Relaxed structures: Im-3m V(100) on Pnnm RuSb2(101)

5 cells of V(100) on 1 of RuSb2(101), with [012] along [010]; the film is strained by +1.6% and +0.5% in the plane and −0.9% along its normal. The learned potential PET-MAD placed the film on the substrate, for up to three pairs of terminations. DFT then relaxed up to 6 Å on each side of the interface, with the rest of the substrate held and the rest of the film rigid, and the same atoms of each slab alone.

The interface (Ru16Sb32V40), relaxed in r2SCAN+rVV10:
88
Lattice="6.6964 0 0 0 6.7652 0 0 0 46.08" pbc="T T F"
Sb 2.377 2.922 6.805
Sb 0.979 6.298 6.813
Ru 3.272 0.563 7.367
Ru 0.081 3.942 7.363
Sb 5.732 1.546 7.582
Sb 4.323 4.936 7.576
Sb 2.394 1.38 9.604
Sb 0.96 4.754 9.603
Ru 6.684 2.309 10.098
Ru 3.362 5.695 10.098
Sb 4.302 3.307 10.557
Sb 5.75 6.682 10.557
Sb 0.948 3.236 12.373
Sb 2.4 6.618 12.373
Ru 0 0.809 12.887
Ru 3.348 4.191 12.887
Sb 4.296 1.765 13.4
Sb 5.748 5.147 13.4
Sb 0.948 1.721 15.194
Sb 2.4 5.103 15.194
Ru 3.348 2.677 15.707
Ru 0 6.059 15.707
Sb 4.296 0.25 16.22
Sb 5.748 3.632 16.22
Sb 0.948 0.206 18.014
Sb 2.4 3.589 18.014
Ru 3.348 1.162 18.527
Ru 0 4.544 18.527
Sb 5.748 2.118 19.041
Sb 4.296 5.5 19.041
Sb 2.4 2.074 20.834
Sb 0.948 5.456 20.834
Ru 0 3.03 21.347
Ru 3.348 6.412 21.347
Sb 5.748 0.603 21.861
Sb 4.296 3.985 21.861
Sb 0.954 3.913 23.637
Sb 2.415 0.565 23.685
Ru 3.334 4.937 24.057
Ru 0.012 1.528 24.227
Sb 5.719 5.815 24.569
Sb 4.251 2.523 24.834
Sb 2.432 5.216 26.519
Sb 1.063 1.994 26.61
Ru 0.119 6.381 26.906
Sb 4.372 0.409 27.593
Ru 3.344 2.89 27.551
Sb 5.761 4.062 27.562
V 2.177 0.8 29.106
V 1.243 3.567 29.143
V 6.524 6.294 29.213
V 3.712 4.898 29.258
V 5.276 2.166 29.386
V 4.401 0.167 30.584
V 3.111 2.864 30.577
V 5.806 4.231 30.561
V 1.775 5.552 30.634
V 0.481 1.535 30.685
V 2.444 0.841 32.048
V 5.097 2.186 32.08
V 1.115 3.553 32.072
V 3.795 4.911 32.072
V 6.439 6.203 32.091
V 4.442 0.142 33.56
V 0.434 1.495 33.575
V 3.096 2.854 33.576
V 5.789 4.216 33.561
V 1.765 5.558 33.57
V 2.432 0.815 35.001
V 5.111 2.168 35.001
V 1.093 3.521 35.001
V 3.771 4.874 35.001
V 6.45 6.227 35.001
V 4.44 0.139 36.512
V 0.422 1.492 36.512
V 3.101 2.845 36.512
V 5.779 4.198 36.512
V 1.761 5.551 36.512
V 2.43 0.814 38
V 5.109 2.167 38
V 1.091 3.52 38
V 3.769 4.873 38
V 6.448 6.226 38
V 4.438 0.136 39.313
V 0.42 1.49 39.313
V 3.099 2.842 39.313
V 5.777 4.196 39.313
V 1.76 5.549 39.313

The strained slab of Im-3m V(100) alone (V40), relaxed in r2SCAN+rVV10:
40
Lattice="6.6964 0 0 0 6.7652 0 0 0 24" pbc="T T F"
V 2.438 0.825 7.032
V 5.117 2.178 7.032
V 1.099 3.531 7.032
V 3.777 4.884 7.032
V 6.456 6.237 7.032
V 4.448 0.149 8.297
V 0.43 1.502 8.297
V 3.108 2.855 8.297
V 5.787 4.208 8.297
V 1.769 5.561 8.297
V 2.44 0.826 9.779
V 5.118 2.179 9.779
V 1.101 3.532 9.779
V 3.779 4.885 9.779
V 6.458 6.238 9.779
V 4.451 0.15 11.285
V 0.433 1.503 11.285
V 3.111 2.856 11.285
V 5.79 4.209 11.285
V 1.772 5.562 11.285
V 2.443 0.827 12.712
V 5.121 2.18 12.712
V 1.103 3.533 12.712
V 3.782 4.886 12.712
V 6.461 6.239 12.712
V 4.451 0.151 14.224
V 0.433 1.504 14.224
V 3.112 2.857 14.224
V 5.79 4.21 14.224
V 1.772 5.563 14.224
V 2.441 0.826 15.712
V 5.12 2.179 15.712
V 1.102 3.532 15.712
V 3.78 4.885 15.712
V 6.459 6.238 15.712
V 4.449 0.148 17.024
V 0.431 1.502 17.024
V 3.11 2.854 17.024
V 5.788 4.207 17.024
V 1.771 5.561 17.024
